Relaxed structures: Fm-3m PbSe(100) on Pa-3 RuSe2(100)

2 cells of PbSe(100) on 1 of RuSe2(100), with [010] along [010]; the film is strained by −3.1% and −3.1% in the plane and +0.9% along its normal. The learned potential PET-MAD placed the film on the substrate, for up to three pairs of terminations. DFT then relaxed up to 6 Å on each side of the interface, with the rest of the substrate held and the rest of the film rigid, and the same atoms of each slab alone.

The interface (16 Pb, 16 Ru and 48 Se atoms), relaxed in r2SCAN+rVV10:
80
Lattice="5.9569 0 0 0 5.9569 0 0 0 60.48" pbc="T T F"
Se 5.226 0.703 7.052
Se 3.707 3.687 7.05
Ru 5.888 2.888 7.872
Ru 3.046 5.866 7.874
Se 2.259 2.216 8.382
Se 0.719 5.192 8.384
Se 5.238 2.257 10.019
Se 3.7 5.235 10.019
Ru 0.002 0.006 10.713
Ru 2.982 2.984 10.712
Se 2.253 0.734 11.43
Se 0.727 3.71 11.429
Se 5.243 0.714 12.984
Se 3.692 3.692 12.984
Ru 2.978 0 13.697
Ru 0 2.978 13.697
Se 2.264 2.264 14.411
Se 0.714 5.243 14.411
Se 5.243 2.264 15.962
Se 3.692 5.243 15.962
Ru 0 0 16.676
Ru 2.978 2.978 16.676
Se 2.264 0.714 17.39
Se 0.714 3.692 17.39
Se 5.243 0.714 18.94
Se 3.692 3.692 18.94
Ru 2.978 0 19.654
Ru 0 2.978 19.654
Se 2.264 2.264 20.368
Se 0.714 5.243 20.368
Se 5.243 2.264 21.919
Se 3.692 5.243 21.919
Ru 0 0 22.633
Ru 2.978 2.978 22.633
Se 2.264 0.714 23.347
Se 0.714 3.692 23.347
Se 5.241 0.72 24.891
Se 3.696 3.699 24.891
Ru 2.982 0.003 25.614
Ru 5.955 2.981 25.613
Se 2.27 2.274 26.316
Se 0.711 5.251 26.315
Se 5.223 2.236 27.896
Se 3.719 5.214 27.896
Ru 2.956 2.948 28.567
Ru 0.029 5.924 28.566
Se 2.262 0.725 29.204
Se 0.719 3.7 29.21
Se 5.639 0.399 31.099
Se 3.303 3.398 31.106
Pb 2.958 0.156 31.901
Pb 0.021 3.087 31.913
Se 4.788 1.729 35.002
Pb 1.845 1.756 34.981
Se 1.824 4.71 35.035
Pb 4.833 4.733 35.003
Se 1.823 1.726 37.974
Pb 4.802 1.726 37.974
Pb 1.823 4.705 37.974
Se 4.802 4.705 37.974
Pb 1.823 1.726 41.074
Se 4.802 1.726 41.074
Se 1.823 4.705 41.074
Pb 4.802 4.705 41.074
Se 1.823 1.726 44.175
Pb 4.802 1.726 44.175
Pb 1.823 4.705 44.175
Se 4.802 4.705 44.175
Pb 1.823 1.726 47.275
Se 4.802 1.726 47.275
Se 1.823 4.705 47.275
Pb 4.802 4.705 47.275
Se 1.827 1.72 50.476
Pb 4.805 1.723 50.478
Pb 1.826 4.701 50.478
Se 4.805 4.698 50.476
Pb 1.822 1.721 53.4
Se 4.804 1.718 53.397
Se 1.826 4.697 53.397
Pb 4.8 4.699 53.4

The strained slab of Fm-3m PbSe(100) alone (16 Pb and 16 Se atoms), relaxed in r2SCAN+rVV10:
32
Lattice="5.9569 0 0 0 5.9569 0 0 0 34.56" pbc="T T F"
Se 1.855 1.733 6.5
Pb 4.827 1.734 6.505
Pb 1.849 4.712 6.505
Se 4.834 4.712 6.5
Pb 1.853 1.732 9.429
Se 4.833 1.73 9.43
Se 1.855 4.709 9.43
Pb 4.832 4.711 9.429
Se 1.849 1.736 12.633
Pb 4.827 1.736 12.633
Pb 1.849 4.715 12.633
Se 4.827 4.715 12.633
Pb 1.849 1.736 15.734
Se 4.827 1.736 15.734
Se 1.849 4.715 15.734
Pb 4.827 4.715 15.734
Se 1.849 1.736 18.834
Pb 4.827 1.736 18.834
Pb 1.849 4.715 18.834
Se 4.827 4.715 18.834
Pb 1.849 1.736 21.934
Se 4.827 1.736 21.934
Se 1.849 4.715 21.934
Pb 4.827 4.715 21.934
Se 1.852 1.73 25.135
Pb 4.83 1.732 25.137
Pb 1.852 4.711 25.137
Se 4.831 4.708 25.135
Pb 1.847 1.73 28.059
Se 4.83 1.728 28.056
Se 1.851 4.706 28.056
Pb 4.826 4.709 28.059
